Relaxed structures: I41/amd Sn(100) on I4/mmm HfH2(101)

2 cells of Sn(100) on 4 of HfH2(101), with [01-1] along [11-1]; the film is strained by +4.9% and −2.3% in the plane and −1.2% along its normal. The learned potential PET-MAD placed the film on the substrate, for up to three pairs of terminations. DFT then relaxed up to 6 Å on each side of the interface, with the rest of the substrate held and the rest of the film rigid, and the same atoms of each slab alone.

The interface (H32Hf16Sn16), relaxed in r2SCAN+rVV10:
64
Lattice="6.5097 0 0 -2.8529 5.8513 0 0 0 33.6" pbc="T T F"
H 0.99 1.416 6.748
H 4.244 1.416 6.748
H -0.437 4.341 6.748
H 2.818 4.341 6.748
Hf -0.61 2.41 7.559
Hf 2.644 2.41 7.559
Hf -2.037 5.336 7.559
Hf 1.218 5.336 7.559
H 2.425 0.511 8.245
H 5.68 0.511 8.245
H 0.998 3.437 8.245
H 4.253 3.437 8.245
H -0.841 2.556 9.576
H 2.413 2.556 9.576
H -2.268 5.482 9.576
H 0.987 5.482 9.576
Hf 2.211 0.648 10.312
Hf 5.465 0.648 10.312
Hf 0.784 3.574 10.312
Hf 4.039 3.574 10.312
H 0.588 1.664 10.981
H 3.843 1.664 10.981
H -0.839 4.59 10.981
H 2.416 4.59 10.981
H 2.03 0.767 12.342
H 5.285 0.767 12.342
H 0.604 3.693 12.342
H 3.859 3.693 12.342
Hf 0.393 1.792 13.02
Hf 3.648 1.791 13.02
Hf -1.033 4.717 13.02
Hf 2.222 4.716 13.02
H -1.206 2.792 13.719
H 2.049 2.791 13.717
H -2.633 5.718 13.719
H 0.623 5.716 13.717
H 0.335 1.828 15.021
H 3.59 1.827 15.02
H -1.092 4.754 15.021
H 2.164 4.753 15.02
Hf -1.27 2.832 15.802
Hf 1.983 2.832 15.802
Hf -2.696 5.758 15.802
Hf 0.557 5.758 15.801
H 1.809 0.905 16.204
H 5.064 0.903 16.203
H 0.382 3.831 16.204
H 3.638 3.829 16.203
Sn 3.556 1.85 18.327
Sn 0.285 1.899 18.342
Sn -1.141 4.824 18.342
Sn 2.129 4.776 18.327
Sn 3.616 1.562 21.298
Sn 0.071 2.263 21.311
Sn 2.19 4.487 21.298
Sn -1.355 5.188 21.311
Sn 3.237 2.416 24.248
Sn 1.811 5.341 24.248
Sn 0.462 1.375 24.253
Sn -0.965 4.301 24.253
Sn 3.879 1.078 26.926
Sn -0.192 2.721 26.934
Sn 2.453 4.004 26.926
Sn -1.618 5.647 26.934

The strained slab of I41/amd Sn(100) alone (Sn16), relaxed in r2SCAN+rVV10:
16
Lattice="6.5097 0 0 -2.8529 5.8513 0 0 0 21.6" pbc="T T F"
Sn 0.669 1.091 6.731
Sn 3.141 2.673 6.714
Sn -0.758 4.018 6.73
Sn 1.715 5.598 6.715
Sn 3.822 1.279 9.382
Sn -0.006 2.479 9.397
Sn 2.396 4.204 9.382
Sn -1.432 5.404 9.398
Sn 0.528 1.351 12.261
Sn 3.304 2.391 12.257
Sn -0.898 4.276 12.261
Sn 1.877 5.317 12.257
Sn 3.946 1.054 14.935
Sn -0.125 2.697 14.943
Sn 2.519 3.979 14.935
Sn -1.552 5.622 14.943
